Relaxed structures from a DFT study of the gas-phase oxidative addition RhCl(CO)2 + CH3OH → RhH(CH3O)Cl(CO)2

They can include metastable forms and fragments. Learned potentials proposed many of the starting structures.

A free molecule (3 C, 1 Cl, 4 H, 3 O and 1 Rh atoms, singlet), relaxed in ωB97X-D3(BJ):
12
pbc="F F F"
Rh 0.152 0.557 0.529
C -0.504 -1.836 -1.081
H -1.294 -1.296 -1.631
H -0.99 -2.403 -0.269
H -0.021 -2.548 -1.772
O 0.499 -0.966 -0.603
C -0.136 1.927 1.856
O -0.363 2.716 2.634
C 1.97 1.018 0.051
O 3.017 1.274 -0.283
Cl -2.004 -0.056 0.996
H -0.326 1.612 -0.427
